Relaxed structures: Os(0001) on TiC(110) (rock salt structure)

The metal film is strained to fit the substrate, and the learned potential PET-MAD placed it. DFT then relaxed the substrate's upper half and the film's two nearest planes, with the rest of the film rigid.

The substrate's slab alone (30 C and 30 Ti atoms), relaxed in r2SCAN+rVV10:
60
Lattice="3.0553 4.3209 0 -9.1659 8.6417 0 0 0 27.1976" pbc="T T F"
C -0.001 2.162 5.5
C -6.112 6.483 5.5
C -3.056 6.483 5.5
C -0.001 6.483 5.5
C -6.112 10.804 5.5
Ti 0.001 0 5.62
Ti -3.055 4.321 5.62
Ti 0.001 4.321 5.62
Ti -6.11 8.641 5.62
Ti -3.055 8.641 5.62
Ti -1.528 2.16 6.975
Ti 1.527 2.161 6.975
C -4.583 4.321 6.951
C -1.527 4.321 6.951
C 1.528 4.321 6.951
Ti -4.583 6.481 6.975
Ti -1.528 6.481 6.975
C -7.638 8.642 6.951
C -4.583 8.642 6.951
Ti -4.583 10.802 6.975
Ti 0 0 8.559
C 0 2.16 8.559
Ti -3.055 4.321 8.559
Ti 0 4.321 8.559
C -6.111 6.481 8.559
C -3.055 6.481 8.559
C 0 6.481 8.559
Ti -6.111 8.642 8.559
Ti -3.055 8.642 8.559
C -6.111 10.802 8.559
Ti -1.527 2.161 10.004
Ti 1.528 2.16 10.004
C -4.583 4.321 10.027
C -1.527 4.321 10.027
C 1.528 4.321 10.027
Ti -4.583 6.481 10.004
Ti -1.527 6.481 10.004
C -7.638 8.642 10.027
C -4.583 8.642 10.027
Ti -4.583 10.802 10.004
Ti 0 0 11.626
C 0 2.16 11.639
Ti -3.055 4.321 11.626
Ti 0 4.321 11.626
C -6.11 6.481 11.639
C -3.055 6.481 11.639
C 0 6.481 11.639
Ti -6.111 8.642 11.626
Ti -3.055 8.642 11.626
C -6.11 10.802 11.639
Ti -1.528 2.161 12.959
Ti 1.528 2.16 12.959
Ti -4.583 6.481 12.959
Ti -1.527 6.481 12.959
Ti -4.583 10.802 12.959
C -4.583 4.321 13.075
C -1.527 4.321 13.075
C 1.528 4.321 13.075
C -7.638 8.642 13.075
C -4.583 8.642 13.075

The strained film alone (40 Os atoms), relaxed in r2SCAN+rVV10:
40
Lattice="3.0553 4.3209 0 -9.1659 8.6417 0 0 0 27.1976" pbc="T T F"
Os -0.537 2.845 15.402
Os -3.287 3.277 15.402
Os 0.99 5.005 15.402
Os -1.76 5.437 15.402
Os -4.509 5.869 15.402
Os -2.982 8.03 15.402
Os -5.731 8.462 15.402
Os -8.481 8.894 15.402
Os -4.204 10.622 15.402
Os -6.953 11.054 15.402
Os -0.606 1.254 17.471
Os 0.921 3.414 17.471
Os -1.829 3.846 17.471
Os -0.301 6.007 17.471
Os -3.051 6.439 17.471
Os -5.8 6.871 17.471
Os -1.523 8.599 17.471
Os -4.273 9.031 17.471
Os -7.023 9.464 17.471
Os -5.495 11.624 17.471
Os -0.54 2.843 19.599
Os -3.29 3.275 19.599
Os 0.988 5.003 19.599
Os -1.762 5.435 19.599
Os -4.512 5.867 19.599
Os -2.984 8.028 19.599
Os -5.734 8.46 19.599
Os -8.484 8.892 19.599
Os -4.206 10.62 19.599
Os -6.956 11.052 19.599
Os -0.642 1.258 21.754
Os 0.886 3.419 21.754
Os -1.864 3.851 21.754
Os -0.336 6.011 21.754
Os -3.086 6.444 21.754
Os -5.836 6.876 21.754
Os -1.558 8.604 21.754
Os -4.308 9.036 21.754
Os -7.058 9.468 21.754
Os -5.53 11.629 21.754
